Relaxed point defects in ReSTe (F-43m)

Each is one defect in a periodic cell, named by the atoms that it adds and removes. Nearby atoms may have rearranged, and its site needn't be the most stable one. Unless it was free, the lattice is the bulk crystal's, which may come from another functional.

One Re vacancy (Re15S16Te16, charge +3), relaxed in r2SCAN+rVV10:
47
Lattice="0 10.078 0 -10.078 0 0 0 0 10.078" pbc="T T T"
Re -4.056 0.967 1.001
Re -0.999 4.069 0.97
Re -9.108 6.018 1.002
Re -6.005 9.075 0.972
S -6.341 1.28 1.32
Te -1.275 1.291 1.297
S -8.795 3.733 1.321
Te -3.76 3.722 1.313
Te -6.353 6.314 1.315
S -1.337 6.356 1.292
S -3.719 8.738 1.295
Te -8.783 8.798 1.298
S -8.754 1.321 3.733
S -6.404 3.671 3.698
S -1.296 8.778 3.732
Te -3.736 1.218 3.802
Te -1.33 3.764 3.771
Te -8.857 6.339 3.804
Te -6.31 8.745 3.772
S -3.805 6.268 3.863
Re -4.122 4.015 4.046
Re -6.06 5.952 4.048
Re -0.97 0.988 4.059
Re -9.086 9.104 4.059
Re -9.091 0.983 6.02
Re -6.051 4.022 5.975
Re -0.963 9.11 6.027
S -1.293 1.329 6.349
S -3.82 3.736 6.306
S -6.335 6.254 6.307
Te -1.225 6.357 6.329
S -8.744 8.782 6.349
Te -3.713 8.835 6.335
Te -6.344 1.262 6.364
Te -8.813 3.729 6.365
Te -3.628 6.448 8.337
Te -8.799 1.275 8.814
S -3.719 1.349 8.801
Te -6.282 3.792 8.774
S -1.31 3.768 8.762
S -8.724 6.354 8.802
S -6.305 8.763 8.764
Te -1.221 8.852 8.821
Re -6.009 0.983 9.104
Re -9.091 4.065 9.104
Re -0.934 6.058 9.087
Re -4.016 9.14 9.089

One Re vacancy (Re15S16Te16, charge -1, atomic moments summing to 1.8 μB), relaxed in r2SCAN+rVV10:
47
Lattice="0 10.078 0 -10.078 0 0 0 0 10.078" pbc="T T T"
Re -4.041 0.982 0.979
Re -0.978 4.061 0.984
Re -9.065 6.016 0.986
Re -6.006 9.085 0.98
Te -3.75 3.754 1.24
Te -6.302 6.317 1.23
S -6.33 1.302 1.309
Te -1.276 1.289 1.284
S -8.761 3.723 1.299
S -1.272 6.347 1.339
Te -8.775 8.789 1.289
S -3.72 8.771 1.317
S -8.743 1.305 3.724
S -6.39 3.677 3.673
S -3.786 6.259 3.725
Te -3.736 1.24 3.753
Te -1.313 3.775 3.764
Te -8.82 6.314 3.771
Te -6.306 8.748 3.758
S -1.297 8.777 3.765
Re -4.092 4.001 3.999
Re -6.052 5.968 3.998
Re -0.964 0.996 4.055
Re -9.081 9.092 4.063
Re -9.067 0.99 6.016
Re -6.057 4.002 5.963
Re -0.954 9.142 6.045
Te -6.287 1.216 6.339
S -1.272 1.35 6.341
Te -8.829 3.78 6.321
S -3.79 3.78 6.26
S -6.238 6.276 6.273
Te -3.714 8.86 6.326
Te -1.605 6.457 6.443
S -8.747 8.767 6.35
Te -8.781 1.287 8.794
S -3.72 1.31 8.767
Te -6.305 3.759 8.752
S -1.309 3.772 8.767
S -8.754 6.351 8.758
S -6.322 8.759 8.767
Te -1.251 8.833 8.829
Te -3.739 6.313 8.968
Re -6.004 0.976 9.092
Re -9.09 4.065 9.087
Re -0.969 6.054 9.128
Re -4.03 9.082 9.092

One Re vacancy (Re15S16Te16, charge -3), relaxed in r2SCAN+rVV10:
47
Lattice="0 10.078 0 -10.078 0 0 0 0 10.078" pbc="T T T"
Re -4.061 1.012 0.996
Re -0.986 4.061 0.992
Re -9.066 6.018 0.989
Re -6.016 9.093 0.991
Te -3.757 3.775 1.248
Te -6.304 6.322 1.237
S -6.354 1.312 1.313
Te -1.289 1.293 1.285
S -8.766 3.727 1.316
S -1.28 6.351 1.326
Te -8.785 8.788 1.281
S -3.728 8.795 1.329
S -3.778 6.29 3.59
S -8.77 1.311 3.734
S -6.38 3.689 3.685
Te -3.762 1.259 3.782
Te -1.322 3.769 3.772
Te -8.828 6.319 3.775
Te -6.312 8.758 3.768
S -1.318 8.761 3.77
Re -4.094 4.046 4.037
Re -6.07 5.986 4.014
Re -0.993 0.987 4.062
Re -9.092 9.087 4.057
Re -9.091 0.982 6.022
Re -6.116 3.98 5.994
Re -0.962 9.107 6.045
S -6.161 6.253 6.246
Te -6.316 1.226 6.327
S -1.302 1.324 6.349
Te -8.848 3.758 6.33
S -3.803 3.838 6.258
Te -1.157 6.343 6.341
S -8.746 8.773 6.343
Te -3.715 8.854 6.344
Te -8.799 1.275 8.798
S -3.736 1.326 8.774
Te -6.32 3.757 8.763
S -1.319 3.764 8.772
S -8.75 6.336 8.77
S -6.309 8.759 8.772
Te -1.281 8.793 8.802
Te -3.734 6.33 8.953
Re -6.021 0.98 9.097
Re -9.099 4.052 9.097
Re -0.966 6.043 9.106
Re -4.031 9.11 9.11

One Re vacancy (Re15S16Te16, charge -7), loosely relaxed in r2SCAN+rVV10:
47
Lattice="0 10.078 0 -10.078 0 0 0 0 10.078" pbc="T T T"
Re -4.091 0.99 0.988
Re -1.036 4.047 0.985
Re -9.102 6.04 0.987
Re -6.049 9.089 0.988
Te -3.773 3.744 1.153
S -6.368 1.314 1.314
Te -1.335 1.301 1.311
S -8.794 3.752 1.32
Te -6.342 6.314 1.275
S -1.328 6.332 1.325
Te -8.817 8.81 1.269
S -3.751 8.779 1.305
S -3.799 6.626 3.439
S -8.819 1.345 3.723
S -6.1 3.731 3.722
S -1.328 8.763 3.742
Te -3.78 1.077 3.763
Te -1.366 3.814 3.83
Te -8.816 6.309 3.774
Te -6.34 8.801 3.765
Re -9.1 9.094 4.042
Re -1.05 0.978 4.052
Re -5.945 6.017 4.056
Re -3.448 5.042 5.05
Re -9.096 0.988 6.008
Re -5.927 4.055 6.015
Re -1.038 9.094 6.027
Te -6.324 1.285 6.303
Te -8.788 3.777 6.3
S -6.081 6.348 6.345
Te -1.36 6.254 6.266
S -8.796 8.763 6.33
Te -3.772 8.934 6.335
S -1.314 1.32 6.35
S -3.763 3.428 6.641
S -8.818 6.351 8.734
Te -8.832 1.28 8.802
S -3.745 1.298 8.777
S -1.319 3.735 8.757
Te -6.325 3.77 8.791
S -6.365 8.765 8.761
Te -1.335 8.766 8.778
Te -3.777 6.316 9
Re -6.037 0.993 9.085
Re -9.101 4.068 9.096
Re -1.046 6.031 9.108
Re -4.09 9.087 9.092

One Re vacancy (Re15S16Te16, charge +2, atomic moments summing to 0.9 μB), loosely relaxed in r2SCAN+rVV10:
47
Lattice="0 10.078 0 -10.078 0 0 0 0 10.078" pbc="T T T"
Re -4.056 0.977 1.004
Re -0.999 4.07 0.978
Re -9.104 6.02 1
Re -6.006 9.079 0.983
S -6.343 1.285 1.327
Te -1.28 1.294 1.302
S -8.794 3.734 1.326
Te -3.765 3.73 1.305
Te -6.356 6.314 1.312
S -1.331 6.358 1.293
Te -8.784 8.797 1.299
S -3.717 8.751 1.305
S -8.758 1.319 3.741
S -6.4 3.676 3.695
S -3.792 6.285 3.706
S -1.298 8.774 3.739
Te -3.741 1.227 3.806
Te -1.328 3.761 3.769
Te -8.852 6.338 3.805
Te -6.309 8.749 3.775
Re -0.975 0.985 4.066
Re -4.119 4.033 4.053
Re -6.045 5.957 4.056
Re -9.086 9.1 4.065
Re -9.094 0.981 6.027
Re -6.085 3.989 5.984
Re -0.965 9.1 6.032
S -3.805 3.78 6.278
S -6.293 6.268 6.281
Te -1.199 6.338 6.304
Te -3.716 8.792 6.336
Te -6.338 1.243 6.37
S -1.297 1.319 6.355
Te -8.839 3.738 6.369
S -8.746 8.782 6.354
Te -3.629 6.451 8.399
Te -8.799 1.276 8.814
S -3.724 1.349 8.8
Te -6.286 3.791 8.774
S -1.314 3.765 8.77
S -8.726 6.349 8.8
S -6.307 8.763 8.776
Te -1.224 8.847 8.821
Re -6.011 0.983 9.112
Re -9.093 4.063 9.11
Re -0.942 6.054 9.086
Re -4.019 9.137 9.101

One Re vacancy (Re15S16Te16, charge -2, atomic moments summing to 1.1 μB), loosely relaxed in r2SCAN+rVV10:
47
Lattice="0 10.078 0 -10.078 0 0 0 0 10.078" pbc="T T T"
Re -4.057 0.995 0.992
Re -0.989 4.057 0.984
Re -9.078 6.016 0.994
Re -6.017 9.085 0.985
Te -3.761 3.762 1.235
Te -6.311 6.313 1.237
S -6.351 1.304 1.309
Te -1.284 1.283 1.281
S -8.771 3.722 1.31
S -1.293 6.343 1.328
Te -8.79 8.789 1.281
S -3.732 8.779 1.326
S -8.761 1.313 3.726
S -6.389 3.683 3.674
S -3.801 6.269 3.704
Te -3.75 1.242 3.769
Te -1.318 3.762 3.762
Te -8.831 6.323 3.773
Te -6.313 8.754 3.763
S -1.307 8.768 3.766
Re -4.095 4.008 4.005
Re -6.066 5.977 4.006
Re -0.979 0.989 4.057
Re -9.085 9.095 4.058
Re -9.079 0.995 6.017
Re -6.061 4.01 5.966
Re -0.955 9.12 6.044
Te -6.296 1.237 6.328
S -1.292 1.334 6.345
Te -8.834 3.779 6.328
S -3.782 3.847 6.269
S -6.216 6.288 6.273
S -8.742 8.782 6.345
Te -3.71 8.825 6.349
Te -1.263 6.365 6.352
Te -8.793 1.281 8.798
S -3.728 1.319 8.775
Te -6.306 3.767 8.755
S -1.312 3.763 8.766
S -8.754 6.346 8.777
S -6.314 8.762 8.767
Te -1.27 8.805 8.813
Te -3.74 6.332 8.962
Re -6.015 0.982 9.093
Re -9.092 4.059 9.094
Re -0.972 6.043 9.112
Re -4.031 9.101 9.11

One Re vacancy (Re15S16Te16, charge -4, atomic moments summing to 0.9 μB), loosely relaxed in r2SCAN+rVV10:
47
Lattice="0 10.078 0 -10.078 0 0 0 0 10.078" pbc="T T T"
Re -4.056 1.009 0.997
Re -0.981 4.058 0.992
Re -9.065 6.018 0.997
Re -6.016 9.093 0.993
Te -3.755 3.775 1.234
Te -6.3 6.319 1.235
S -6.35 1.313 1.315
Te -1.286 1.287 1.281
S -8.762 3.724 1.316
S -1.282 6.347 1.33
Te -8.787 8.788 1.281
S -3.728 8.791 1.328
S -8.763 1.311 3.739
S -6.388 3.684 3.671
S -3.783 6.288 3.662
Te -3.756 1.244 3.775
Te -1.316 3.768 3.769
Te -8.83 6.318 3.777
Te -6.307 8.757 3.77
S -1.316 8.76 3.772
Re -4.09 4.01 4.006
Re -6.066 5.983 4.007
Re -0.988 0.99 4.056
Re -9.086 9.087 4.055
Re -9.092 0.982 6.024
Re -6.097 3.977 5.98
Re -0.967 9.107 6.049
Te -6.315 1.231 6.325
S -1.304 1.326 6.344
Te -8.843 3.761 6.325
S -3.806 3.807 6.265
S -6.245 6.265 6.267
Te -1.148 6.345 6.348
S -8.75 8.77 6.344
Te -3.729 8.921 6.346
Te -8.8 1.275 8.803
S -3.733 1.324 8.776
Te -6.316 3.759 8.755
S -1.314 3.767 8.769
S -8.75 6.341 8.777
S -6.308 8.76 8.77
Te -1.28 8.796 8.801
Te -3.727 6.345 8.926
Re -6.021 0.983 9.097
Re -9.092 4.054 9.097
Re -0.967 6.046 9.11
Re -4.029 9.107 9.109

One Te vacancy (Re16S16Te15, charge -4), relaxed in r2SCAN+rVV10:
47
Lattice="0 10.078 0 -10.078 0 0 0 0 10.078" pbc="T T T"
Re -4.089 0.979 0.981
Re -0.982 3.979 1
Re -9.096 5.986 0.982
Re -6.096 9.093 1
Te -1.315 1.223 1.214
Te -8.852 8.761 1.214
S -6.381 1.317 1.332
S -8.758 3.694 1.333
Te -3.759 3.752 1.279
Te -6.322 6.317 1.28
S -1.308 6.321 1.28
S -3.754 8.766 1.281
S -8.747 1.328 3.694
S -1.289 8.788 3.653
Te -3.739 1.278 3.754
S -6.327 3.749 3.75
Te -1.272 3.779 3.777
Te -8.797 6.337 3.754
S -3.707 6.369 3.768
Te -6.296 8.804 3.777
Re -0.972 1.005 3.977
Re -9.071 9.104 3.977
Re -4.028 4.066 4.065
Re -6.01 6.047 4.065
Re -0.971 9.105 5.89
Re -9.09 0.985 5.991
Re -6.013 4.062 6.048
Re -4.033 6.043 6.062
Te -6.311 1.287 6.332
S -1.303 1.268 6.32
Te -8.787 3.764 6.332
S -8.809 8.772 6.32
S -3.713 3.754 6.365
S -6.322 6.363 6.366
Te -1.271 6.436 6.442
Te -3.642 8.805 6.441
Te -8.852 1.221 8.762
S -3.758 1.26 8.762
S -1.279 3.666 8.779
Te -6.286 3.788 8.804
S -8.813 6.315 8.762
Te -3.649 6.426 8.814
S -6.41 8.795 8.778
Re -6.089 1.004 9.113
Re -9.07 3.985 9.113
Re -0.978 5.901 9.112
Re -4.174 9.097 9.112

One Te vacancy (Re16S16Te15, charge -1, atomic moments summing to 0.8 μB), loosely relaxed in r2SCAN+rVV10:
47
Lattice="0 10.078 0 -10.078 0 0 0 0 10.078" pbc="T T T"
Re -4.065 0.977 0.976
Re -0.977 4.005 1.004
Re -9.096 5.999 0.983
Re -6.05 9.094 0.992
Te -1.291 1.233 1.238
Te -8.833 8.778 1.239
S -6.355 1.311 1.314
S -8.759 3.71 1.323
Te -3.754 3.747 1.283
Te -6.325 6.32 1.283
S -1.313 6.325 1.293
S -3.734 8.76 1.282
S -8.759 1.317 3.704
S -6.339 3.737 3.738
S -3.724 6.355 3.744
S -1.301 8.785 3.692
Te -3.751 1.28 3.75
Te -1.272 3.771 3.777
Te -8.8 6.325 3.757
Te -6.316 8.803 3.764
Re -0.979 1.002 4.009
Re -9.083 9.098 4.019
Re -4.046 4.061 4.062
Re -6.019 6.03 4.061
Re -0.984 9.108 5.948
Re -9.092 0.985 5.998
Re -6.017 4.061 6.03
Re -4.041 6.041 6.037
Te -6.318 1.284 6.318
S -1.304 1.291 6.332
Te -8.793 3.759 6.325
S -8.798 8.774 6.344
S -3.724 3.748 6.357
S -6.333 6.353 6.357
Te -1.281 6.413 6.414
Te -3.704 8.813 6.374
Te -8.831 1.235 8.779
S -3.732 1.273 8.758
S -1.288 3.678 8.79
Te -6.298 3.77 8.802
S -8.806 6.336 8.767
Te -3.7 6.378 8.803
S -6.377 8.785 8.777
Re -6.047 0.997 9.096
Re -9.08 4.015 9.106
Re -0.988 5.935 9.112
Re -4.118 9.09 9.093

One Te vacancy (Re16S16Te15, charge -5, atomic moments summing to 0.8 μB), loosely relaxed in r2SCAN+rVV10:
47
Lattice="0 10.078 0 -10.078 0 0 0 0 10.078" pbc="T T T"
Re -4.094 0.976 0.98
Re -0.981 3.977 1.002
Re -9.099 5.98 0.981
Re -6.097 9.095 1.002
Te -1.302 1.22 1.216
Te -8.855 8.774 1.216
S -6.392 1.319 1.331
S -8.756 3.683 1.332
Te -3.761 3.75 1.275
Te -6.325 6.314 1.275
S -1.309 6.322 1.283
S -3.753 8.766 1.283
S -1.288 8.788 3.648
S -8.747 1.328 3.681
S -6.324 3.752 3.749
Te -3.742 1.28 3.763
Te -1.27 3.778 3.779
Te -8.795 6.333 3.763
S -3.705 6.371 3.762
Te -6.297 8.806 3.779
Re -0.971 1.004 3.973
Re -9.072 9.105 3.973
Re -4.025 4.064 4.067
Re -6.012 6.05 4.068
Re -0.967 9.108 5.886
Re -9.09 0.987 5.98
Re -6.014 4.062 6.05
Re -4.03 6.045 6.064
Te -6.31 1.286 6.325
S -1.303 1.272 6.32
Te -8.79 3.765 6.325
S -8.804 8.773 6.32
S -3.711 3.754 6.367
S -6.321 6.364 6.368
Te -1.264 6.435 6.44
Te -3.64 8.811 6.44
Te -8.851 1.224 8.786
S -3.758 1.258 8.759
S -1.279 3.661 8.78
Te -6.287 3.788 8.804
S -8.816 6.316 8.76
Te -3.649 6.426 8.815
S -6.414 8.796 8.78
Re -6.096 1.005 9.116
Re -9.07 3.978 9.117
Re -0.978 5.898 9.113
Re -4.177 9.097 9.114

One S vacancy (Re16S15Te16, charge -2), loosely relaxed in r2SCAN+rVV10:
47
Lattice="0 10.078 0 -10.078 0 0 0 0 10.078" pbc="T T T"
Re -4.056 0.99 0.981
Re -0.984 4.053 0.985
Re -9.089 6.025 0.983
Re -6.027 9.094 0.985
S -6.342 1.31 1.304
Te -1.289 1.292 1.292
S -8.767 3.739 1.306
Te -3.79 3.758 1.312
Te -6.321 6.291 1.317
S -1.31 6.341 1.304
Te -8.788 8.794 1.292
S -3.737 8.77 1.302
S -8.777 1.305 3.723
S -3.733 6.352 3.691
S -1.316 8.765 3.724
Te -3.81 1.318 3.753
Te -1.257 3.764 3.773
Te -8.764 6.271 3.756
Te -6.317 8.821 3.774
Re -0.994 0.984 4.048
Re -4.088 4.083 4.04
Re -5.998 5.982 4.047
Re -9.097 9.086 4.049
Re -9.095 0.986 6.01
Re -4.054 6.027 6.008
Re -0.993 9.087 6.015
Re -6.025 4.062 6.083
Te -6.33 1.33 6.279
S -1.311 1.304 6.341
S -3.748 3.705 6.313
Te -8.756 3.752 6.283
S -6.373 6.338 6.318
Te -1.286 6.31 6.307
S -8.777 8.771 6.341
Te -3.772 8.793 6.306
Te -8.784 1.296 8.783
S -3.737 1.308 8.759
S -1.311 3.729 8.768
Te -6.306 3.774 8.825
S -8.772 6.344 8.759
Te -3.769 6.311 8.79
S -6.352 8.768 8.768
Te -1.282 8.798 8.79
Re -6.028 0.983 9.094
Re -9.097 4.053 9.096
Re -0.987 6.022 9.085
Re -4.059 9.093 9.084

One S vacancy (Re16S15Te16, charge -1, atomic moments summing to 2.5 μB), loosely relaxed in r2SCAN+rVV10:
47
Lattice="0 10.078 0 -10.078 0 0 0 0 10.078" pbc="T T T"
Re -4.053 0.98 0.977
Re -0.989 4.055 0.986
Re -9.101 6.027 0.977
Re -6.026 9.092 0.986
S -6.339 1.305 1.309
Te -1.286 1.289 1.285
S -8.776 3.742 1.309
Te -3.794 3.747 1.306
Te -6.334 6.286 1.307
S -1.318 6.345 1.303
Te -8.793 8.795 1.285
S -3.736 8.763 1.304
S -8.772 1.308 3.73
Te -3.794 1.307 3.748
Te -8.774 6.287 3.749
S -3.744 6.337 3.702
S -1.306 8.775 3.724
Te -1.254 3.769 3.771
Te -6.312 8.826 3.772
Re -0.989 0.994 4.053
Re -4.044 4.055 4.057
Re -6.025 6.036 4.057
Re -9.087 9.092 4.053
Re -9.094 0.987 6.018
Re -6.021 4.059 6.011
Re -4.053 6.027 6.018
Re -0.989 9.091 6.016
Te -6.325 1.31 6.277
S -1.311 1.306 6.347
S -3.746 3.71 6.335
Te -8.77 3.756 6.277
S -6.37 6.334 6.335
Te -1.284 6.314 6.305
S -8.775 8.77 6.347
Te -3.766 8.795 6.305
Te -8.792 1.289 8.794
S -3.735 1.305 8.759
S -1.31 3.731 8.768
Te -6.314 3.766 8.812
S -8.776 6.346 8.759
Te -3.77 6.31 8.792
S -6.35 8.771 8.769
Te -1.286 8.794 8.789
Re -6.027 0.988 9.094
Re -9.093 4.053 9.094
Re -0.992 6.022 9.086
Re -4.058 9.089 9.087

One interstitial Re atom (Re17S16Te16, charge +1), loosely relaxed in r2SCAN+rVV10:
49
Lattice="0 10.078 0 -10.078 0 0 0 0 10.078" pbc="T T T"
Re -0.863 4.175 0.865
Re -9.009 6.107 0.92
Re -4.099 0.939 0.995
Re -6.039 9.076 0.989
Te -1.195 0.786 1.194
S -8.724 3.798 1.242
Te -4.251 3.842 1.193
S -1.24 6.393 1.242
S -6.393 1.273 1.315
Te -6.306 6.346 1.317
S -3.763 8.722 1.313
Te -8.768 8.81 1.317
Re -2.16 2.876 2.166
Te -8.814 6.301 3.724
Te -3.803 1.235 3.804
S -8.789 1.284 3.751
S -6.393 3.725 3.763
S -3.753 6.326 3.752
S -1.312 8.721 3.763
Te -6.328 8.787 3.777
Re -0.997 0.938 4.102
Re -4.098 4.041 4.104
Re -6.044 6.012 4.08
Re -9.103 9.071 4.08
Te -1.197 3.842 4.262
Re -9.102 0.958 6.043
Re -6.04 4.048 6.04
Re -4.079 6.014 6.044
Re -0.99 9.075 6.04
Te -6.328 1.262 6.328
Te -8.767 3.719 6.307
Te -1.317 6.348 6.306
Te -3.776 8.789 6.328
S -1.309 1.273 6.396
S -3.765 3.729 6.398
S -6.372 6.34 6.374
S -8.776 8.743 6.374
S -1.243 3.796 8.725
S -8.694 6.422 8.69
Te -8.814 1.313 8.816
S -3.754 1.285 8.787
Te -6.307 3.72 8.77
Te -3.725 6.301 8.817
S -6.371 8.744 8.775
Te -1.316 8.81 8.77
Re -9.011 4.115 9.01
Re -0.923 6.107 9.009
Re -6.044 0.959 9.105
Re -4.078 9.072 9.104

One interstitial Re atom (Re17S16Te16, charge +3), loosely relaxed in r2SCAN+rVV10:
49
Lattice="0 10.078 0 -10.078 0 0 0 0 10.078" pbc="T T T"
Re -4.158 0.88 0.904
Re -6.088 9.03 0.945
Re -0.945 4.084 0.98
Re -9.076 6.039 0.976
Te -0.789 1.193 1.14
Te -3.849 4.249 1.146
S -6.398 1.247 1.263
S -8.722 3.769 1.294
Te -6.341 6.314 1.317
S -1.27 6.386 1.296
S -3.795 8.718 1.266
Te -8.804 8.775 1.318
Re -2.84 2.197 2.201
S -6.322 3.739 3.749
Te -6.317 8.803 3.736
S -8.729 1.299 3.756
Te -1.249 3.788 3.79
Te -8.789 6.328 3.754
S -3.739 6.392 3.759
S -1.304 8.795 3.753
Re -0.951 0.995 4.116
Re -4.043 4.093 4.108
Re -6.015 6.034 4.077
Re -9.086 9.102 4.077
Te -3.811 1.22 4.294
Re -9.068 0.979 6.04
Re -6.02 4.075 6.039
Re -4.059 6.046 6.04
Re -0.962 9.095 6.042
Te -6.348 1.303 6.314
Te -8.79 3.764 6.313
Te -1.275 6.325 6.315
Te -3.733 8.765 6.317
S -1.261 1.3 6.405
S -3.738 3.772 6.398
S -6.355 6.364 6.367
S -8.75 8.761 6.365
S -3.789 1.246 8.743
S -6.399 8.717 8.717
Te -8.806 1.327 8.773
Te -6.32 3.718 8.801
S -1.275 3.759 8.765
Te -3.709 6.308 8.773
S -8.736 6.379 8.765
Te -1.32 8.793 8.804
Re -6.084 0.945 9.044
Re -4.093 9.03 9.046
Re -9.068 4.086 9.091
Re -0.95 6.042 9.093

One interstitial Re atom (Re17S16Te16, charge +5), loosely relaxed in r2SCAN+rVV10:
49
Lattice="0 10.078 0 -10.078 0 0 0 0 10.078" pbc="T T T"
Te -0.814 1.105 0.821
Re -4.099 0.879 1.004
Re -0.966 4.104 0.967
Re -9.09 6.049 0.971
Re -6.068 9.057 0.957
Te -3.838 4.033 1.211
S -6.364 1.268 1.31
S -8.746 3.767 1.283
Te -6.336 6.313 1.303
S -1.286 6.392 1.293
S -3.792 8.693 1.298
Te -8.806 8.802 1.335
Re -2.503 2.108 2.383
S -8.813 1.316 3.744
S -6.358 3.746 3.739
Te -8.787 6.331 3.739
S -3.737 6.381 3.741
Te -6.333 8.794 3.722
Te -1.217 3.916 3.844
S -1.312 8.752 3.776
Re -1.002 0.951 4.117
Te -4.079 1.13 4.115
Re -4.06 4.087 4.064
Re -6.016 6.036 4.066
Re -9.106 9.11 4.078
Re -9.092 0.999 6.037
Re -6.016 4.077 6.023
Re -4.06 6.03 6.019
Re -0.96 9.088 6.056
Te -8.791 3.782 6.311
Te -1.295 6.327 6.332
Te -3.72 8.784 6.333
Te -6.364 1.328 6.366
S -1.304 1.29 6.385
S -3.736 3.743 6.367
S -6.349 6.361 6.357
S -8.743 8.781 6.369
Te -8.734 1.374 8.737
S -1.272 3.769 8.749
S -6.377 8.762 8.734
S -3.747 1.278 8.817
Te -6.301 3.762 8.805
Te -3.729 6.308 8.784
S -8.751 6.405 8.761
Te -1.326 8.795 8.799
Re -6.035 0.977 9.097
Re -9.07 4.114 9.08
Re -0.963 6.05 9.092
Re -4.079 9.066 9.093

One interstitial Re atom (Re17S16Te16, charge -1), loosely relaxed in r2SCAN+rVV10:
49
Lattice="0 10.078 0 -10.078 0 0 0 0 10.078" pbc="T T T"
Re -4.048 0.988 1.002
Re -0.999 4.037 1.011
Re -9.103 6.01 0.998
Re -6.025 9.089 0.97
S -6.349 1.302 1.32
Te -1.283 1.268 1.269
S -8.782 3.708 1.339
Te -3.768 3.753 1.27
Te -6.335 6.318 1.26
S -1.328 6.332 1.338
Te -8.794 8.779 1.26
S -3.733 8.765 1.32
S -8.771 1.318 3.701
S -6.344 3.731 3.715
S -3.718 6.344 3.701
S -1.307 8.772 3.714
Te -3.762 1.276 3.766
Te -1.277 3.761 3.772
Te -8.786 6.329 3.774
Te -6.326 8.79 3.776
Re -0.991 0.995 4.03
Re -4.042 4.047 4.03
Re -6.017 6.027 4.052
Re -9.089 9.098 4.053
Re -9.123 1.051 5.996
Re -5.984 4.015 6
Re -3.986 5.993 5.997
Re -1.021 9.129 6.001
Te -6.339 1.268 6.326
S -1.339 1.34 6.325
S -3.696 3.697 6.325
Te -8.778 3.791 6.331
Te -1.245 6.335 6.329
Te -3.768 8.777 6.326
S -6.256 6.288 6.389
S -8.824 8.856 6.384
Re -7.564 7.551 7.567
S -6.269 8.845 8.712
Te -8.778 1.249 8.786
S -3.693 1.344 8.79
S -1.348 3.691 8.796
Te -6.352 3.792 8.785
S -8.849 6.267 8.758
Te -3.786 6.336 8.787
Te -1.244 8.765 8.786
Re -5.989 1.041 9.108
Re -9.132 3.988 9.125
Re -1.046 5.984 9.124
Re -3.995 9.126 9.108

One interstitial Re atom (Re17S16Te16, charge +2, atomic moments summing to 0.8 μB), loosely relaxed in r2SCAN+rVV10:
49
Lattice="0 10.078 0 -10.078 0 0 0 0 10.078" pbc="T T T"
Re -4.169 0.867 0.886
Re -6.098 9.017 0.931
Re -0.946 4.089 0.987
Re -9.078 6.038 0.98
Te -0.78 1.199 1.176
Te -3.84 4.258 1.178
S -6.393 1.243 1.256
S -8.727 3.766 1.3
Te -6.345 6.308 1.314
S -1.272 6.387 1.3
S -3.794 8.722 1.257
Te -8.808 8.771 1.314
Re -2.862 2.175 2.191
S -6.316 3.742 3.748
Te -6.308 8.809 3.731
S -1.298 8.8 3.75
S -8.719 1.303 3.764
Te -1.233 3.805 3.798
Te -8.787 6.329 3.76
S -3.735 6.399 3.764
Re -0.938 1.004 4.108
Re -4.033 4.102 4.105
Re -6.013 6.037 4.075
Re -9.081 9.102 4.075
Te -3.811 1.226 4.305
Re -9.068 0.981 6.041
Re -6.016 4.075 6.039
Re -4.057 6.048 6.041
Re -0.962 9.099 6.04
Te -6.347 1.305 6.31
Te -8.785 3.77 6.32
Te -1.267 6.33 6.32
Te -3.733 8.769 6.311
S -1.261 1.308 6.398
S -3.73 3.776 6.396
S -6.353 6.364 6.364
S -8.751 8.763 6.364
S -3.793 1.242 8.738
S -6.411 8.703 8.704
Te -8.814 1.32 8.774
Te -6.314 3.721 8.805
S -1.283 3.754 8.774
Te -3.717 6.301 8.775
S -8.743 6.373 8.767
Te -1.316 8.801 8.806
Re -6.098 0.93 9.027
Re -4.107 9.016 9.028
Re -9.073 4.081 9.094
Re -0.957 6.042 9.094

One interstitial Re atom (Re17S16Te16, charge -2, atomic moments summing to 0.8 μB), relaxed in r2SCAN+rVV10:
49
Lattice="0 10.078 0 -10.078 0 0 0 0 10.078" pbc="T T T"
Re -4.044 0.992 0.993
Re -1 4.036 1.004
Re -9.116 5.998 1.03
Re -6.012 9.102 0.996
S -6.343 1.316 1.321
Te -1.281 1.271 1.272
S -8.783 3.7 1.341
Te -3.766 3.756 1.273
Te -6.338 6.327 1.257
S -1.336 6.331 1.341
Te -8.787 8.776 1.256
S -3.721 8.771 1.321
S -8.773 1.33 3.698
S -6.339 3.718 3.711
S -3.707 6.341 3.698
S -1.319 8.776 3.711
Te -3.761 1.276 3.76
Te -1.277 3.759 3.765
Te -8.779 6.335 3.795
Te -6.332 8.784 3.779
Re -0.993 0.998 4.034
Re -4.039 4.044 4.035
Re -6.001 6.011 4.026
Re -9.104 9.114 4.026
Re -9.116 1.043 5.994
Re -5.991 4.019 6.001
Re -3.993 5.999 5.994
Re -1.018 9.123 6
Te -6.335 1.264 6.328
S -1.332 1.335 6.333
S -3.702 3.705 6.333
Te -8.778 3.792 6.337
S -6.275 6.312 6.345
Te -1.244 6.336 6.336
S -8.803 8.839 6.344
Te -3.773 8.78 6.328
Re -7.573 7.542 7.56
Te -8.782 1.248 8.781
S -3.704 1.333 8.775
S -1.339 3.697 8.787
Te -6.342 3.787 8.786
S -8.825 6.289 8.803
Te -3.787 6.333 8.78
S -6.301 8.813 8.76
Te -1.249 8.773 8.786
Re -5.998 1.028 9.107
Re -9.125 3.997 9.127
Re -1.039 5.989 9.126
Re -4.008 9.117 9.107
